Relaxed structures: Fm-3m Cu(111) on Pm-3m LaAlO3(110)

11 cells of Cu(111) on 3 of LaAlO3(110), with [2-31] along [1-11]; the film is strained by +3.1% and −3.3% in the plane and +0.2% along its normal. The learned potential PET-MAD placed the film on the substrate, for up to three pairs of terminations. DFT then relaxed up to 6 Å on each side of the interface, with the rest of the substrate held and the rest of the film rigid, and the same atoms of each slab alone.

The interface (Al21Cu66La21O63), relaxed in r2SCAN+rVV10:
171
Lattice="3.7748 5.3384 0 -7.5497 5.3384 0 0 0 43.2" pbc="T T F"
O -5.662 4.324 6.581
O -1.887 4.324 6.581
O 1.888 4.324 6.581
O 0.001 2.528 7.482
La -3.774 5.275 7.546
La 0.001 5.275 7.546
O -3.774 7.867 7.482
O 0.001 7.867 7.482
La -3.774 10.614 7.546
Al -1.886 2.825 7.655
Al 1.889 2.824 7.655
Al -1.886 8.163 7.655
O -5.661 6.617 8.79
O -1.886 6.617 8.79
O 1.889 6.617 8.79
O -1.887 3.895 9.107
O 1.887 3.895 9.107
O -1.887 9.234 9.107
O 0 0.019 10.266
La -0.002 2.647 10.291
Al -5.661 5.342 10.265
Al -1.886 5.342 10.265
Al 1.888 5.342 10.265
O -3.774 5.357 10.266
O 0 5.357 10.266
La -3.777 7.986 10.291
La -0.002 7.985 10.291
O -1.887 1.38 11.559
O -5.662 6.718 11.559
O -1.887 6.718 11.559
O -5.66 4.064 11.674
O -1.885 4.064 11.674
O 1.889 4.064 11.674
La 0 0 12.941
O -3.775 2.669 12.941
Al -1.887 2.669 12.941
O 0 2.669 12.941
Al 1.887 2.669 12.941
La -3.775 5.338 12.941
La 0 5.338 12.941
O -3.775 8.008 12.941
Al -1.887 8.008 12.941
O -1.887 1.335 14.276
O -5.662 4.004 14.276
O -1.887 4.004 14.276
O 1.887 4.004 14.276
O -5.662 6.673 14.276
O -1.887 6.673 14.276
O 0 0 15.611
La -3.775 2.669 15.611
La 0 2.669 15.611
Al -5.662 5.338 15.611
O -3.775 5.338 15.611
Al -1.887 5.338 15.611
O 0 5.338 15.611
Al 1.887 5.338 15.611
La -3.775 8.008 15.611
O -1.887 1.335 16.945
O -5.662 4.004 16.945
O -1.887 4.004 16.945
O 1.887 4.004 16.945
O -5.662 6.673 16.945
O -1.887 6.673 16.945
La 0 0 18.28
O -3.775 2.669 18.28
Al -1.887 2.669 18.28
O 0 2.669 18.28
Al 1.887 2.669 18.28
La -3.775 5.338 18.28
La 0 5.338 18.28
O -3.775 8.008 18.28
Al -1.887 8.008 18.28
O -5.664 4.062 19.555
O -1.887 4.055 19.564
O 1.889 4.059 19.559
O -1.888 1.384 19.68
O -5.663 6.726 19.681
O -1.885 6.724 19.678
La -0.001 2.655 20.944
O -3.773 5.359 20.95
La -3.774 7.998 20.944
La -0.001 7.994 20.944
O -0.001 0.025 20.957
Al -5.663 5.33 20.957
Al -1.887 5.33 20.955
Al 1.888 5.327 20.959
O -0.001 5.356 20.953
O 1.89 3.893 22.145
O -1.887 9.234 22.133
O -1.888 3.911 22.16
O -5.651 6.55 22.465
O -1.887 6.562 22.458
O 1.877 6.552 22.464
O -0.004 2.586 23.547
Al -1.889 2.743 23.559
Al 1.887 2.741 23.556
O -3.766 7.94 23.578
O 0 7.94 23.556
Al -1.884 8.099 23.555
La -3.766 5.302 23.654
La -0.012 5.296 23.659
La -3.78 10.642 23.687
O -5.646 4.207 24.696
O 1.868 4.158 24.718
O -1.875 4.129 24.764
Cu 1.8 2.811 26.427
Cu -5.424 5.774 26.436
Cu -0.25 1.366 26.531
Cu -2.666 2.277 26.495
Cu -0.643 3.794 26.519
Cu 1.485 5.253 26.461
Cu -0.957 6.273 26.534
Cu -3.34 7.151 26.487
Cu -1.308 8.655 26.46
Cu -2.969 4.747 26.559
Cu -3.688 9.601 26.666
Cu -1.687 1.26 28.536
Cu 0.368 2.748 28.521
Cu -4.439 4.677 28.515
Cu 0.029 5.153 28.518
Cu -4.787 7.113 28.497
Cu -0.326 7.614 28.53
Cu -2.033 3.68 28.577
Cu 2.408 4.18 28.579
Cu -6.826 5.641 28.571
Cu -2.373 6.112 28.566
Cu -2.703 8.53 28.576
Cu -1.058 2.621 30.587
Cu -3.471 3.606 30.6
Cu 0.985 4.091 30.602
Cu -5.862 4.572 30.592
Cu -1.401 5.053 30.589
Cu 3.053 5.539 30.596
Cu -3.822 6.031 30.576
Cu 0.645 6.518 30.568
Cu -6.212 7.007 30.571
Cu -1.746 7.477 30.596
Cu -4.152 8.45 30.594
Cu -0.097 1.556 32.639
Cu -2.499 2.527 32.639
Cu 1.962 3.012 32.639
Cu -4.901 3.498 32.639
Cu -0.44 3.983 32.639
Cu -2.842 4.954 32.639
Cu 1.619 5.439 32.639
Cu -5.244 5.924 32.639
Cu -0.783 6.41 32.639
Cu -3.185 7.38 32.639
Cu -3.528 9.807 32.639
Cu -1.528 1.444 34.674
Cu 0.531 2.9 34.674
Cu -1.871 3.871 34.674
Cu 2.59 4.356 34.674
Cu -4.273 4.842 34.674
Cu 0.188 5.327 34.674
Cu -6.676 5.812 34.674
Cu -2.214 6.298 34.674
Cu -4.616 7.268 34.674
Cu -0.155 7.753 34.674
Cu -2.557 8.724 34.674
Cu -0.901 2.788 36.703
Cu -3.303 3.759 36.703
Cu 1.158 4.244 36.703
Cu -5.705 4.73 36.703
Cu -1.244 5.215 36.703
Cu 3.217 5.7 36.703
Cu -3.646 6.186 36.703
Cu 0.815 6.671 36.703
Cu -6.048 7.156 36.703
Cu -1.587 7.641 36.703
Cu -3.989 8.612 36.703

The strained slab of Fm-3m Cu(111) alone (Cu66), relaxed in r2SCAN+rVV10:
66
Lattice="3.7748 5.3384 0 -7.5497 5.3384 0 0 0 24" pbc="T T F"
Cu -0.254 1.397 6.922
Cu -2.656 2.368 6.922
Cu 1.805 2.853 6.922
Cu -0.597 3.823 6.922
Cu -2.999 4.794 6.922
Cu 1.462 5.279 6.922
Cu -5.401 5.765 6.922
Cu -0.94 6.25 6.922
Cu -3.342 7.221 6.922
Cu -1.283 8.677 6.922
Cu -3.686 9.647 6.922
Cu -1.687 1.286 8.949
Cu 0.372 2.742 8.949
Cu -2.03 3.712 8.949
Cu 2.431 4.198 8.949
Cu -4.432 4.683 8.949
Cu 0.029 5.168 8.949
Cu -6.834 5.654 8.949
Cu -2.373 6.139 8.949
Cu -4.775 7.11 8.949
Cu -0.314 7.595 8.949
Cu -2.716 8.566 8.949
Cu -1.06 2.631 10.982
Cu -3.462 3.601 10.982
Cu 0.999 4.087 10.982
Cu -5.864 4.572 10.982
Cu -1.403 5.057 10.982
Cu 3.058 5.543 10.982
Cu -3.805 6.028 10.982
Cu 0.656 6.513 10.982
Cu -6.207 6.999 10.982
Cu -1.746 7.484 10.982
Cu -4.149 8.455 10.982
Cu -0.094 1.551 13.015
Cu -2.496 2.522 13.015
Cu 1.965 3.007 13.015
Cu -4.898 3.492 13.015
Cu -0.437 3.978 13.015
Cu -2.839 4.948 13.015
Cu 1.622 5.433 13.015
Cu -5.241 5.919 13.015
Cu -0.78 6.404 13.015
Cu -3.182 7.375 13.015
Cu -3.526 9.801 13.015
Cu -1.525 1.439 15.05
Cu 0.534 2.895 15.05
Cu -1.868 3.866 15.05
Cu 2.593 4.351 15.05
Cu -4.271 4.836 15.05
Cu 0.191 5.322 15.05
Cu -6.673 5.807 15.05
Cu -2.212 6.292 15.05
Cu -4.614 7.263 15.05
Cu -0.153 7.748 15.05
Cu -2.555 8.719 15.05
Cu -0.898 2.783 17.078
Cu -3.3 3.754 17.078
Cu 1.161 4.239 17.078
Cu -5.702 4.724 17.078
Cu -1.241 5.21 17.078
Cu 3.22 5.695 17.078
Cu -3.643 6.18 17.078
Cu 0.818 6.666 17.078
Cu -6.045 7.151 17.078
Cu -1.584 7.636 17.078
Cu -3.986 8.607 17.078
